Relaxed structures from a DFT study of these cases:
- a single Ru adatom on α-cristobalite SiO2(101) with 4.9 F per nm²
- a 2-atom Ru cluster on α-cristobalite SiO2(101) with 4.9 F per nm²
- a 3-atom Ru cluster on α-cristobalite SiO2(101) with 4.9 F per nm²
- a 4-atom Ru cluster on α-cristobalite SiO2(101) with 4.9 F per nm²
- a 5-atom Ru cluster on α-cristobalite SiO2(101) with 4.9 F per nm²
- a 6-atom Ru cluster on α-cristobalite SiO2(101) with 4.9 F per nm²

They can include metastable forms and reference structures, such as a clean host or a free molecule. Learned potentials proposed many of the starting structures, and made any amorphous part.

A slab (F8H8O56RuSi32, net moment 4 μB), relaxed in r2SCAN+rVV10 with the first 40 atoms held:
105
Lattice="12.8567 0 0 -2.0524 12.6918 0 0 0 26.7" pbc="T T F"
H 7.08 2.814 2
H 3.353 5.987 2
H -0.375 9.16 2
H 8.755 12.333 2
H 1.73 0.184 2.474
H 10.859 3.357 2.474
H 7.132 6.53 2.474
H 3.405 9.703 2.474
O 5.86 1.102 3.332
O 2.133 4.275 3.332
O 11.262 7.448 3.332
O 7.535 10.621 3.332
Si 6.589 2.542 3.355
Si 2.862 5.715 3.355
Si -0.866 8.888 3.355
Si 8.264 12.061 3.355
Si 2.254 0.294 3.843
O 9.267 0.518 3.774
Si 11.383 3.467 3.843
O 5.539 3.691 3.774
Si 7.656 6.64 3.843
O 1.812 6.864 3.774
Si 3.929 9.813 3.843
O 10.941 10.037 3.774
O 0 2.816 3.898
O 9.129 5.989 3.898
O 5.402 9.162 3.898
O 1.675 12.335 3.898
Si 5.232 0.017 4.345
O 2.383 1.84 4.29
Si 1.505 3.19 4.345
O 11.512 5.013 4.29
Si 10.634 6.363 4.345
O 7.785 8.186 4.29
Si 6.907 9.536 4.345
O 4.058 11.359 4.29
O 7.806 2.578 4.414
O 4.078 5.75 4.414
O 0.351 8.923 4.414
O 9.48 12.096 4.414
Si 9.103 1.718 4.846
Si 5.376 4.891 4.846
Si 1.649 8.064 4.845
Si 10.778 11.237 4.846
O 10.408 2.673 4.866
O 6.68 5.846 4.866
O 2.953 9.019 4.866
O -0.775 12.193 4.865
O 5.266 0.651 5.831
O 1.536 3.825 5.831
O 10.663 6.994 5.833
O 6.936 10.167 5.833
O 8.901 1.124 6.332
O 5.173 4.297 6.331
O 1.446 7.469 6.33
O 10.583 10.642 6.333
Si 4.709 0.378 7.32
O 0.229 2.124 7.313
Si 0.98 3.555 7.321
O 9.371 5.284 7.324
Si 10.11 6.721 7.323
O 5.638 8.458 7.319
Si 6.378 9.894 7.322
O 1.92 11.632 7.311
O 3.663 1.536 7.727
O -0.061 4.717 7.729
O 9.062 7.878 7.729
O 5.336 11.055 7.728
Si 9.512 1.278 7.822
Si 5.785 4.45 7.821
Si 2.061 7.623 7.819
Si -1.655 10.8 7.82
O 10.983 0.619 7.889
O 7.256 3.789 7.887
O 3.529 6.957 7.885
O -0.186 10.135 7.877
O 9.658 2.832 8.237
O 5.932 6.005 8.234
O 2.214 9.179 8.227
O -1.517 12.363 8.215
Si 12.49 1.002 8.302
Si 8.763 4.166 8.31
Si 5.036 7.337 8.307
Si 1.321 10.513 8.301
O 5.924 0.421 8.38
O 2.195 3.591 8.382
O 11.326 6.77 8.383
O 7.595 9.936 8.382
O 8.529 0.506 8.834
Si 3.497 2.737 8.795
O 4.8 3.68 8.834
Si -0.228 5.918 8.798
O 1.074 6.861 8.836
Si 8.895 9.081 8.793
O 10.203 10.023 8.821
Si 5.172 12.257 8.795
F 12.534 1.571 9.768
F 8.794 4.728 9.777
F 5.067 7.899 9.774
F 1.372 11.077 9.77
F 3.288 2.147 10.23
F -0.439 5.325 10.231
F 8.697 8.497 10.231
F 4.962 11.667 10.23
Ru -1.516 11.279 11.22

A slab (F8H8O56RuSi32, net moment 4 μB), relaxed in r2SCAN+rVV10 with the first 40 atoms held:
105
Lattice="12.8567 0 0 -2.0524 12.6918 0 0 0 26.7" pbc="T T F"
H 7.08 2.814 2
H 3.353 5.987 2
H -0.375 9.16 2
H 8.755 12.333 2
H 1.73 0.184 2.474
H 10.859 3.357 2.474
H 7.132 6.53 2.474
H 3.405 9.703 2.474
O 5.86 1.102 3.332
O 2.133 4.275 3.332
O 11.262 7.448 3.332
O 7.535 10.621 3.332
Si 6.589 2.542 3.355
Si 2.862 5.715 3.355
Si -0.866 8.888 3.355
Si 8.264 12.061 3.355
Si 2.254 0.294 3.843
O 9.267 0.518 3.774
Si 11.383 3.467 3.843
O 5.539 3.691 3.774
Si 7.656 6.64 3.843
O 1.812 6.864 3.774
Si 3.929 9.813 3.843
O 10.941 10.037 3.774
O 0 2.816 3.898
O 9.129 5.989 3.898
O 5.402 9.162 3.898
O 1.675 12.335 3.898
Si 5.232 0.017 4.345
O 2.383 1.84 4.29
Si 1.505 3.19 4.345
O 11.512 5.013 4.29
Si 10.634 6.363 4.345
O 7.785 8.186 4.29
Si 6.907 9.536 4.345
O 4.058 11.359 4.29
O 7.806 2.578 4.414
O 4.078 5.75 4.414
O 0.351 8.923 4.414
O 9.48 12.096 4.414
Si 9.104 1.718 4.847
Si 5.376 4.892 4.845
Si 1.649 8.064 4.846
Si 10.778 11.237 4.846
O 10.408 2.673 4.867
O 6.681 5.846 4.867
O 2.953 9.02 4.866
O -0.774 12.193 4.867
O 5.264 0.647 5.834
O 1.538 3.823 5.832
O 10.667 6.995 5.832
O 6.942 10.168 5.832
O 8.902 1.125 6.334
O 5.163 4.301 6.33
O 1.448 7.47 6.332
O 10.578 10.642 6.331
Si 4.722 0.372 7.328
O 0.26 2.111 7.329
Si 0.994 3.55 7.325
O 9.392 5.274 7.32
Si 10.12 6.716 7.324
O 5.649 8.457 7.318
Si 6.39 9.892 7.322
O 1.924 11.631 7.327
O 3.681 1.531 7.747
O -0.052 4.704 7.739
O 9.071 7.869 7.737
O 5.343 11.047 7.73
Si 9.521 1.271 7.822
O 7.267 3.804 7.842
Si 5.794 4.459 7.811
Si 2.065 7.624 7.82
Si -1.663 10.793 7.82
O 10.997 0.621 7.875
O 3.535 6.963 7.882
O -0.191 10.135 7.882
O 9.658 2.824 8.246
O 5.938 6.009 8.234
O 2.212 9.178 8.234
O -1.515 12.347 8.236
Si 12.502 0.991 8.309
Si 8.768 4.162 8.305
Si 5.041 7.341 8.307
Si 1.315 10.51 8.31
O 5.941 0.411 8.385
O 2.217 3.597 8.378
O 11.337 6.764 8.383
O 7.607 9.93 8.381
O 8.555 0.479 8.837
Si 3.514 2.743 8.801
O 4.822 3.683 8.838
Si -0.218 5.912 8.8
O 1.085 6.853 8.839
Si 8.909 9.078 8.796
O 10.213 10.019 8.834
Si 5.188 12.244 8.805
F 12.531 1.549 9.778
F 8.796 4.747 9.767
F 5.072 7.904 9.774
F 1.346 11.071 9.778
F 3.292 2.17 10.243
F -0.429 5.325 10.237
F 8.698 8.493 10.234
F 4.973 11.63 10.23
Ru 6.729 2.453 11.065

A slab (F8H8O56RuSi32, net moment 2 μB), relaxed in r2SCAN+rVV10 with the first 40 atoms held:
105
Lattice="12.8567 0 0 -2.0524 12.6918 0 0 0 26.7" pbc="T T F"
H 7.08 2.814 2
H 3.353 5.987 2
H -0.375 9.16 2
H 8.755 12.333 2
H 1.73 0.184 2.474
H 10.859 3.357 2.474
H 7.132 6.53 2.474
H 3.405 9.703 2.474
O 5.86 1.102 3.332
O 2.133 4.275 3.332
O 11.262 7.448 3.332
O 7.535 10.621 3.332
Si 6.589 2.542 3.355
Si 2.862 5.715 3.355
Si -0.866 8.888 3.355
Si 8.264 12.061 3.355
Si 2.254 0.294 3.843
O 9.267 0.518 3.774
Si 11.383 3.467 3.843
O 5.539 3.691 3.774
Si 7.656 6.64 3.843
O 1.812 6.864 3.774
Si 3.929 9.813 3.843
O 10.941 10.037 3.774
O 0 2.816 3.898
O 9.129 5.989 3.898
O 5.402 9.162 3.898
O 1.675 12.335 3.898
Si 5.232 0.017 4.345
O 2.383 1.84 4.29
Si 1.505 3.19 4.345
O 11.512 5.013 4.29
Si 10.634 6.363 4.345
O 7.785 8.186 4.29
Si 6.907 9.536 4.345
O 4.058 11.359 4.29
O 7.806 2.578 4.414
O 4.078 5.75 4.414
O 0.351 8.923 4.414
O 9.48 12.096 4.414
Si 5.372 4.895 4.838
Si 1.65 8.063 4.844
Si 10.778 11.237 4.846
Si 9.103 1.721 4.858
O 10.414 2.666 4.86
O 6.676 5.849 4.868
O 2.954 9.019 4.867
O -0.773 12.19 4.867
O 5.274 0.644 5.835
O 1.543 3.811 5.838
O 10.681 7.011 5.824
O 6.939 10.142 5.844
O 5.092 4.351 6.33
O 1.477 7.449 6.328
O 10.581 10.634 6.332
O 8.917 1.146 6.352
O 9.605 5.093 7.225
Si 4.799 0.255 7.325
Si 10.229 6.568 7.312
O 5.843 8.267 7.309
Si 6.481 9.76 7.339
O 2.066 11.484 7.262
O 0.477 1.979 7.368
Si 1.124 3.457 7.355
O 7.388 3.73 7.411
Si 5.919 4.282 7.714
O 11.045 0.728 7.838
O 3.71 1.323 7.845
O 3.626 6.911 7.808
Si 2.129 7.54 7.803
O -0.127 10.116 7.804
Si -1.625 10.716 7.811
Si 9.52 1.273 7.855
O 0.038 4.521 7.885
O 9.113 7.623 7.854
O 5.374 10.805 7.86
O 6.051 0.285 8.338
Si 12.553 0.951 8.333
O 2.426 3.546 8.313
Si 8.747 4.206 8.327
O 11.498 6.693 8.305
Si 5.118 7.224 8.286
O 2.242 9.076 8.282
O 7.74 9.805 8.344
Si 1.379 10.432 8.268
O -1.572 12.238 8.332
O 5.97 5.827 8.364
O 9.496 2.756 8.456
O 8.659 0.281 8.797
Si 3.65 2.621 8.799
O 5.051 3.419 8.764
Si -0.123 5.812 8.835
O 1.223 6.7 8.824
Si 9.004 8.922 8.802
O 10.335 9.812 8.802
Si 5.263 12.104 8.818
F 1.385 11.048 9.716
F 12.576 1.529 9.795
F 9.636 4.889 9.78
Ru 7.643 5.591 9.778
F 5.144 7.79 9.758
F 3.404 2.182 10.282
F -0.359 5.369 10.317
F 8.744 8.418 10.274
F 5.014 11.62 10.288

A slab (F8H8O56RuSi32, net moment 2 μB), relaxed in PBEsol with the first 40 atoms held:
105
Lattice="12.8567 0 0 -2.0524 12.6918 0 0 0 26.7" pbc="T T F"
H 7.08 2.814 2
H 3.353 5.987 2
H -0.375 9.16 2
H 8.755 12.333 2
H 1.73 0.184 2.474
H 10.859 3.357 2.474
H 7.132 6.53 2.474
H 3.405 9.703 2.474
O 5.86 1.102 3.332
O 2.133 4.275 3.332
O 11.262 7.448 3.332
O 7.535 10.621 3.332
Si 6.589 2.542 3.355
Si 2.862 5.715 3.355
Si -0.866 8.888 3.355
Si 8.264 12.061 3.355
Si 2.254 0.294 3.843
O 9.267 0.518 3.774
Si 11.383 3.467 3.843
O 5.539 3.691 3.774
Si 7.656 6.64 3.843
O 1.812 6.864 3.774
Si 3.929 9.813 3.843
O 10.941 10.037 3.774
O 0 2.816 3.898
O 9.129 5.989 3.898
O 5.402 9.162 3.898
O 1.675 12.335 3.898
Si 5.232 0.017 4.345
O 2.383 1.84 4.29
Si 1.505 3.19 4.345
O 11.512 5.013 4.29
Si 10.634 6.363 4.345
O 7.785 8.186 4.29
Si 6.907 9.536 4.345
O 4.058 11.359 4.29
O 7.806 2.578 4.414
O 4.078 5.75 4.414
O 0.351 8.923 4.414
O 9.48 12.096 4.414
Si 5.371 4.895 4.846
Si 9.107 1.72 4.874
O 10.419 2.67 4.875
O 6.684 5.847 4.886
Si 1.656 8.061 4.859
O 2.959 9.024 4.884
Si 10.782 11.237 4.859
O -0.767 12.193 4.883
O 5.275 0.641 5.846
O 10.662 7 5.845
O 1.547 3.799 5.851
O 6.93 10.138 5.854
O 5.047 4.37 6.346
O 8.932 1.164 6.386
O 1.514 7.439 6.353
O 10.589 10.636 6.353
O 9.677 5.014 7.25
O 7.372 3.693 7.29
Si 10.251 6.516 7.343
O 2.162 11.457 7.337
Si 4.861 0.249 7.362
O 0.592 1.92 7.43
Si 1.18 3.427 7.385
O 5.898 8.248 7.375
Si 6.527 9.751 7.372
Si 5.931 4.275 7.698
O 11.094 0.799 7.849
Si 2.174 7.512 7.836
O -0.073 10.131 7.782
Si -1.593 10.69 7.831
O 3.758 1.298 7.914
Si 9.552 1.296 7.894
O 0.064 4.458 7.934
O 3.681 6.882 7.856
O 5.42 10.782 7.935
O 9.11 7.527 7.952
O 6.148 0.322 8.339
O 2.5 3.566 8.322
Si 8.651 4.181 8.272
O 11.534 6.652 8.326
O 2.275 9.044 8.348
O 7.833 9.81 8.324
Si 1.421 10.415 8.323
Si 12.598 0.942 8.399
O 6.079 5.808 8.382
Si 5.176 7.198 8.355
O -1.587 12.192 8.421
O 9.464 2.774 8.534
O 8.749 0.253 8.844
Si 3.702 2.621 8.845
O 5.112 3.42 8.798
Si 9.049 8.885 8.847
O 10.426 9.712 8.811
Si -0.085 5.769 8.872
O 1.272 6.65 8.854
Si 5.326 12.109 8.868
Ru 7.756 5.572 9.779
F 5.194 7.725 9.846
F 1.38 11.009 9.786
F -0.246 1.523 9.867
F 3.443 2.219 10.344
F 8.751 8.472 10.342
F -0.345 5.342 10.362
F 5.037 11.665 10.352
F 9.034 5.397 11.121

A slab (F8H8O56RuSi32, net moment 2 μB), relaxed in rev-vdW-DF2 with the first 40 atoms held:
105
Lattice="12.8567 0 0 -2.0524 12.6918 0 0 0 26.7" pbc="T T F"
H 7.08 2.814 2
H 3.353 5.987 2
H -0.375 9.16 2
H 8.755 12.333 2
H 1.73 0.184 2.474
H 10.859 3.357 2.474
H 7.132 6.53 2.474
H 3.405 9.703 2.474
O 5.86 1.102 3.332
O 2.133 4.275 3.332
O 11.262 7.448 3.332
O 7.535 10.621 3.332
Si 6.589 2.542 3.355
Si 2.862 5.715 3.355
Si -0.866 8.888 3.355
Si 8.264 12.061 3.355
Si 2.254 0.294 3.843
O 9.267 0.518 3.774
Si 11.383 3.467 3.843
O 5.539 3.691 3.774
Si 7.656 6.64 3.843
O 1.812 6.864 3.774
Si 3.929 9.813 3.843
O 10.941 10.037 3.774
O 0 2.816 3.898
O 9.129 5.989 3.898
O 5.402 9.162 3.898
O 1.675 12.335 3.898
Si 5.232 0.017 4.345
O 2.383 1.84 4.29
Si 1.505 3.19 4.345
O 11.512 5.013 4.29
Si 10.634 6.363 4.345
O 7.785 8.186 4.29
Si 6.907 9.536 4.345
O 4.058 11.359 4.29
O 7.806 2.578 4.414
O 4.078 5.75 4.414
O 0.351 8.923 4.414
O 9.48 12.096 4.414
Si 9.105 1.717 4.88
O 10.422 2.668 4.886
Si 5.369 4.894 4.853
O 6.686 5.845 4.897
Si 1.654 8.058 4.865
O 2.962 9.023 4.894
Si 10.78 11.233 4.865
O -0.764 12.191 4.893
O 5.273 0.651 5.846
O 1.554 3.818 5.847
O 10.671 7.013 5.842
O 6.925 10.138 5.859
O 8.922 1.136 6.385
O 5.034 4.359 6.35
O 1.5 7.421 6.354
O 10.576 10.618 6.355
O 9.6 5.054 7.223
Si 4.806 0.248 7.348
O 0.486 1.94 7.346
Si 10.207 6.548 7.334
O 2.108 11.45 7.289
Si 1.113 3.438 7.362
O 7.33 3.649 7.369
O 5.864 8.247 7.38
Si 6.487 9.76 7.372
Si 5.882 4.258 7.726
Si 2.157 7.494 7.843
O -0.094 10.075 7.798
Si -1.599 10.685 7.834
O 11.06 0.7 7.889
O 3.686 1.302 7.871
Si 9.536 1.271 7.899
O -0.002 4.49 7.884
O 3.661 6.843 7.871
O 9.074 7.593 7.905
O 5.369 10.807 7.898
Si 8.65 4.169 8.281
O 2.284 9.037 8.334
Si 1.409 10.398 8.304
O 6.06 0.315 8.372
Si 12.583 0.93 8.365
O 2.397 3.537 8.359
O 6.065 5.79 8.411
O 11.466 6.663 8.358
Si 5.157 7.182 8.366
O 7.771 9.843 8.359
O -1.535 12.21 8.376
O 9.52 2.779 8.485
Si 3.621 2.597 8.848
O 5.026 3.415 8.81
Si 9.007 8.919 8.85
O 10.378 9.765 8.838
O 8.669 0.289 8.862
Si -0.138 5.773 8.87
O 1.224 6.654 8.858
Si 5.263 12.11 8.871
F -0.219 1.546 9.825
Ru 7.787 5.542 9.847
F 1.389 11.023 9.762
F 5.168 7.736 9.852
F 3.381 2.144 10.341
F 8.717 8.453 10.338
F 4.992 11.62 10.348
F -0.38 5.298 10.353
F 9.158 5.414 11.126

A slab (F8H8O56Ru2Si32, net moment 4 μB), relaxed in r2SCAN+rVV10 with the first 40 atoms held:
106
Lattice="12.8567 0 0 -2.0524 12.6918 0 0 0 26.7" pbc="T T F"
H 7.08 2.814 2
H 3.353 5.987 2
H -0.375 9.16 2
H 8.755 12.333 2
H 1.73 0.184 2.474
H 10.859 3.357 2.474
H 7.132 6.53 2.474
H 3.405 9.703 2.474
O 5.86 1.102 3.332
O 2.133 4.275 3.332
O 11.262 7.448 3.332
O 7.535 10.621 3.332
Si 6.589 2.542 3.355
Si 2.862 5.715 3.355
Si -0.866 8.888 3.355
Si 8.264 12.061 3.355
Si 2.254 0.294 3.843
O 9.267 0.518 3.774
Si 11.383 3.467 3.843
O 5.539 3.691 3.774
Si 7.656 6.64 3.843
O 1.812 6.864 3.774
Si 3.929 9.813 3.843
O 10.941 10.037 3.774
O 0 2.816 3.898
O 9.129 5.989 3.898
O 5.402 9.162 3.898
O 1.675 12.335 3.898
Si 5.232 0.017 4.345
O 2.383 1.84 4.29
Si 1.505 3.19 4.345
O 11.512 5.013 4.29
Si 10.634 6.363 4.345
O 7.785 8.186 4.29
Si 6.907 9.536 4.345
O 4.058 11.359 4.29
O 7.806 2.578 4.414
O 4.078 5.75 4.414
O 0.351 8.923 4.414
O 9.48 12.096 4.414
Si 9.104 1.719 4.846
Si 5.376 4.891 4.846
Si 1.649 8.064 4.848
Si 10.78 11.239 4.845
O 10.408 2.674 4.867
O 6.68 5.847 4.867
O 2.954 9.019 4.866
O -0.774 12.194 4.866
O 5.263 0.648 5.833
O 1.532 3.821 5.832
O 10.665 6.993 5.833
O 6.941 10.162 5.837
O 8.9 1.123 6.332
O 5.173 4.295 6.33
O 1.442 7.473 6.333
O 10.582 10.646 6.331
Si 4.703 0.364 7.32
O 0.223 2.118 7.315
Si 0.971 3.552 7.321
O 9.363 5.277 7.315
Si 10.113 6.708 7.321
O 5.632 8.447 7.306
Si 6.371 9.883 7.32
O 1.921 11.614 7.306
O 3.655 1.519 7.731
O -0.073 4.709 7.73
O 9.064 7.868 7.732
O 5.332 11.043 7.731
Si 9.508 1.274 7.823
Si 5.78 4.444 7.822
Si 2.053 7.614 7.825
Si -1.662 10.812 7.819
O 10.978 0.613 7.893
O 7.251 3.785 7.892
O 3.526 6.956 7.882
O -0.195 10.151 7.892
O 9.652 2.828 8.242
O 5.928 5.999 8.238
O 2.2 9.168 8.247
O -1.523 12.364 8.235
Si 12.484 1.001 8.31
Si 8.759 4.162 8.309
Si 5.031 7.332 8.302
Si 1.315 10.508 8.314
O 5.916 0.406 8.385
O 2.187 3.577 8.382
O 11.32 6.751 8.389
O 7.573 9.905 8.402
O 8.523 0.499 8.834
Si 3.491 2.727 8.792
O 4.794 3.67 8.831
Si -0.23 5.904 8.813
O 1.09 6.819 8.834
Si 8.901 9.083 8.775
O 10.185 10.045 8.816
Si 5.168 12.249 8.795
F 12.519 1.567 9.775
F 8.797 4.738 9.772
F 5.073 7.906 9.766
F 1.402 11.121 9.765
F 3.285 2.138 10.229
F -0.451 5.274 10.23
F 8.752 8.497 10.237
F 4.962 11.655 10.23
Ru 11.348 8.565 11.343
Ru 0.499 9.005 11.752

A slab (F8H8O56Ru2Si32, net moment 4 μB), relaxed in r2SCAN+rVV10 with the first 40 atoms held:
106
Lattice="12.8567 0 0 -2.0524 12.6918 0 0 0 26.7" pbc="T T F"
H 7.08 2.814 2
H 3.353 5.987 2
H -0.375 9.16 2
H 8.755 12.333 2
H 1.73 0.184 2.474
H 10.859 3.357 2.474
H 7.132 6.53 2.474
H 3.405 9.703 2.474
O 5.86 1.102 3.332
O 2.133 4.275 3.332
O 11.262 7.448 3.332
O 7.535 10.621 3.332
Si 6.589 2.542 3.355
Si 2.862 5.715 3.355
Si -0.866 8.888 3.355
Si 8.264 12.061 3.355
Si 2.254 0.294 3.843
O 9.267 0.518 3.774
Si 11.383 3.467 3.843
O 5.539 3.691 3.774
Si 7.656 6.64 3.843
O 1.812 6.864 3.774
Si 3.929 9.813 3.843
O 10.941 10.037 3.774
O 0 2.816 3.898
O 9.129 5.989 3.898
O 5.402 9.162 3.898
O 1.675 12.335 3.898
Si 5.232 0.017 4.345
O 2.383 1.84 4.29
Si 1.505 3.19 4.345
O 11.512 5.013 4.29
Si 10.634 6.363 4.345
O 7.785 8.186 4.29
Si 6.907 9.536 4.345
O 4.058 11.359 4.29
O 7.806 2.578 4.414
O 4.078 5.75 4.414
O 0.351 8.923 4.414
O 9.48 12.096 4.414
Si 9.104 1.719 4.846
Si 5.376 4.891 4.846
Si 1.649 8.064 4.848
Si 10.78 11.239 4.845
O 10.408 2.673 4.867
O 6.68 5.847 4.867
O 2.954 9.018 4.866
O -0.774 12.194 4.867
O 5.263 0.649 5.833
O 1.534 3.821 5.832
O 10.663 6.993 5.833
O 6.94 10.162 5.837
O 8.898 1.123 6.331
O 5.172 4.294 6.33
O 1.443 7.475 6.335
O 10.583 10.646 6.332
Si 4.702 0.366 7.319
O 0.22 2.119 7.313
Si 0.969 3.553 7.32
O 9.354 5.278 7.309
Si 10.108 6.707 7.32
O 5.627 8.45 7.307
Si 6.366 9.885 7.319
O 1.921 11.615 7.305
O 3.654 1.522 7.729
O -0.074 4.712 7.724
O 9.058 7.867 7.728
O 5.33 11.048 7.729
Si 9.506 1.276 7.823
Si 5.777 4.445 7.822
Si 2.049 7.617 7.829
Si -1.659 10.813 7.819
O 10.976 0.613 7.893
O 7.247 3.783 7.895
O 3.522 6.957 7.889
O -0.193 10.154 7.897
O 9.65 2.83 8.239
O 5.926 6.001 8.236
O -1.525 12.366 8.235
Si 12.482 1.003 8.309
Si 8.756 4.164 8.307
Si 5.029 7.333 8.303
O 2.199 9.17 8.252
Si 1.318 10.514 8.32
O 5.915 0.411 8.385
O 2.183 3.578 8.384
O 11.312 6.745 8.39
O 7.571 9.907 8.399
O 8.521 0.501 8.835
Si 3.488 2.728 8.793
O 4.789 3.674 8.832
Si -0.235 5.902 8.813
O 1.081 6.823 8.836
Si 8.898 9.084 8.769
O 10.186 10.042 8.816
Si 5.165 12.252 8.796
F 12.517 1.569 9.774
F 8.797 4.742 9.769
F 5.076 7.906 9.768
F 1.406 11.132 9.766
F 3.284 2.137 10.229
F -0.449 5.266 10.227
F 8.746 8.507 10.236
F 4.96 11.656 10.23
Ru 11.247 8.643 11.307
Ru 0.415 8.86 11.805

A slab (F8H8O56Ru2Si32, net moment 4 μB), relaxed in r2SCAN+rVV10 with the first 40 atoms held:
106
Lattice="12.8567 0 0 -2.0524 12.6918 0 0 0 26.7" pbc="T T F"
H 7.08 2.814 2
H 3.353 5.987 2
H -0.375 9.16 2
H 8.755 12.333 2
H 1.73 0.184 2.474
H 10.859 3.357 2.474
H 7.132 6.53 2.474
H 3.405 9.703 2.474
O 5.86 1.102 3.332
O 2.133 4.275 3.332
O 11.262 7.448 3.332
O 7.535 10.621 3.332
Si 6.589 2.542 3.355
Si 2.862 5.715 3.355
Si -0.866 8.888 3.355
Si 8.264 12.061 3.355
Si 2.254 0.294 3.843
O 9.267 0.518 3.774
Si 11.383 3.467 3.843
O 5.539 3.691 3.774
Si 7.656 6.64 3.843
O 1.812 6.864 3.774
Si 3.929 9.813 3.843
O 10.941 10.037 3.774
O 0 2.816 3.898
O 9.129 5.989 3.898
O 5.402 9.162 3.898
O 1.675 12.335 3.898
Si 5.232 0.017 4.345
O 2.383 1.84 4.29
Si 1.505 3.19 4.345
O 11.512 5.013 4.29
Si 10.634 6.363 4.345
O 7.785 8.186 4.29
Si 6.907 9.536 4.345
O 4.058 11.359 4.29
O 7.806 2.578 4.414
O 4.078 5.75 4.414
O 0.351 8.923 4.414
O 9.48 12.096 4.414
Si 9.104 1.718 4.846
Si 5.377 4.892 4.845
Si 1.649 8.065 4.846
Si 10.778 11.238 4.846
O 10.407 2.674 4.867
O 6.681 5.847 4.866
O 2.953 9.02 4.866
O -0.775 12.193 4.866
O 5.257 0.651 5.831
O 1.539 3.821 5.833
O 10.663 6.987 5.836
O 6.937 10.168 5.832
O 8.9 1.124 6.331
O 5.177 4.3 6.33
O 1.449 7.471 6.332
O 10.581 10.642 6.332
Si 4.713 0.375 7.324
O 0.242 2.111 7.314
Si 0.984 3.545 7.323
O 9.378 5.28 7.34
Si 10.116 6.718 7.329
O 5.647 8.458 7.319
Si 6.384 9.895 7.323
O 1.914 11.633 7.321
O 3.671 1.531 7.745
O -0.06 4.705 7.731
O 9.07 7.875 7.737
O 5.336 11.046 7.737
Si 9.519 1.262 7.819
Si 5.782 4.459 7.821
Si 2.065 7.625 7.82
Si -1.663 10.796 7.821
O 10.994 0.613 7.873
O 7.255 3.796 7.884
O 3.535 6.964 7.885
O -0.194 10.134 7.891
O 9.658 2.819 8.238
O 5.941 6.012 8.234
O 2.209 9.179 8.234
O -1.514 12.351 8.233
Si 12.498 0.991 8.302
Si 8.764 4.15 8.305
Si 5.041 7.342 8.309
Si 1.314 10.512 8.308
O 5.934 0.41 8.373
O 2.19 3.579 8.392
O 11.334 6.763 8.386
O 7.603 9.933 8.381
O 8.557 0.468 8.831
Si 3.503 2.739 8.804
O 4.785 3.704 8.828
Si -0.219 5.91 8.795
O 1.083 6.852 8.835
Si 8.906 9.085 8.796
O 10.209 10.025 8.834
Si 5.179 12.254 8.804
F 12.528 1.555 9.769
F 8.805 4.714 9.788
F 5.074 7.905 9.776
F 1.353 11.075 9.777
F 3.287 2.151 10.243
F -0.432 5.32 10.231
F 8.696 8.495 10.232
F 4.95 11.638 10.23
Ru 7.313 3.004 11.316
Ru 6.008 1.498 11.972

A slab (F8H8O56Ru2Si32, net moment 4 μB), relaxed in r2SCAN+rVV10 with the first 40 atoms held:
106
Lattice="12.8567 0 0 -2.0524 12.6918 0 0 0 26.7" pbc="T T F"
H 7.08 2.814 2
H 3.353 5.987 2
H -0.375 9.16 2
H 8.755 12.333 2
H 1.73 0.184 2.474
H 10.859 3.357 2.474
H 7.132 6.53 2.474
H 3.405 9.703 2.474
O 5.86 1.102 3.332
O 2.133 4.275 3.332
O 11.262 7.448 3.332
O 7.535 10.621 3.332
Si 6.589 2.542 3.355
Si 2.862 5.715 3.355
Si -0.866 8.888 3.355
Si 8.264 12.061 3.355
Si 2.254 0.294 3.843
O 9.267 0.518 3.774
Si 11.383 3.467 3.843
O 5.539 3.691 3.774
Si 7.656 6.64 3.843
O 1.812 6.864 3.774
Si 3.929 9.813 3.843
O 10.941 10.037 3.774
O 0 2.816 3.898
O 9.129 5.989 3.898
O 5.402 9.162 3.898
O 1.675 12.335 3.898
Si 5.232 0.017 4.345
O 2.383 1.84 4.29
Si 1.505 3.19 4.345
O 11.512 5.013 4.29
Si 10.634 6.363 4.345
O 7.785 8.186 4.29
Si 6.907 9.536 4.345
O 4.058 11.359 4.29
O 7.806 2.578 4.414
O 4.078 5.75 4.414
O 0.351 8.923 4.414
O 9.48 12.096 4.414
Si 9.103 1.719 4.846
Si 5.376 4.891 4.846
Si 1.65 8.064 4.848
Si 10.777 11.238 4.845
O 10.408 2.673 4.866
O 6.68 5.847 4.866
O 2.954 9.019 4.865
O -0.774 12.191 4.867
O 5.271 0.658 5.828
O 1.535 3.818 5.833
O 10.669 6.991 5.834
O 6.937 10.173 5.829
O 8.901 1.124 6.331
O 5.175 4.297 6.33
O 1.451 7.476 6.335
O 10.568 10.649 6.337
Si 4.718 0.365 7.314
O 0.241 2.11 7.322
Si 0.983 3.547 7.324
O 9.381 5.283 7.33
Si 10.133 6.711 7.328
O 5.69 8.452 7.344
Si 6.401 9.9 7.324
O 1.949 11.609 7.281
O 3.662 1.51 7.734
O -0.063 4.701 7.734
O 9.084 7.872 7.734
O 5.351 11.044 7.748
Si 9.512 1.278 7.821
Si 5.79 4.441 7.82
Si 2.072 7.619 7.824
Si -1.646 10.81 7.81
O 10.982 0.615 7.885
O 7.264 3.786 7.877
O 3.553 6.977 7.866
O -0.174 10.162 7.857
O 9.664 2.831 8.237
O 5.938 5.993 8.243
O 2.21 9.172 8.247
O -1.531 12.355 8.248
Si 12.485 1 8.312
Si 8.768 4.163 8.312
Si 5.055 7.334 8.315
Si 1.337 10.518 8.3
O 5.929 0.409 8.379
O 2.205 3.577 8.378
O 11.35 6.76 8.386
O 7.644 9.966 8.357
O 8.533 0.507 8.838
Si 3.504 2.721 8.793
O 4.811 3.659 8.828
Si -0.208 5.9 8.814
O 1.118 6.807 8.828
Si 8.914 9.081 8.781
O 10.252 9.999 8.847
Si 5.178 12.256 8.804
F 1.39 11.152 9.735
F 12.514 1.563 9.778
F 8.79 4.724 9.779
F 5.079 7.888 9.785
F 3.293 2.139 10.231
F -0.421 5.271 10.231
F 8.689 8.522 10.229
F 4.97 11.673 10.241
Ru -1.176 9.13 10.843
Ru 0.108 8.363 12.317
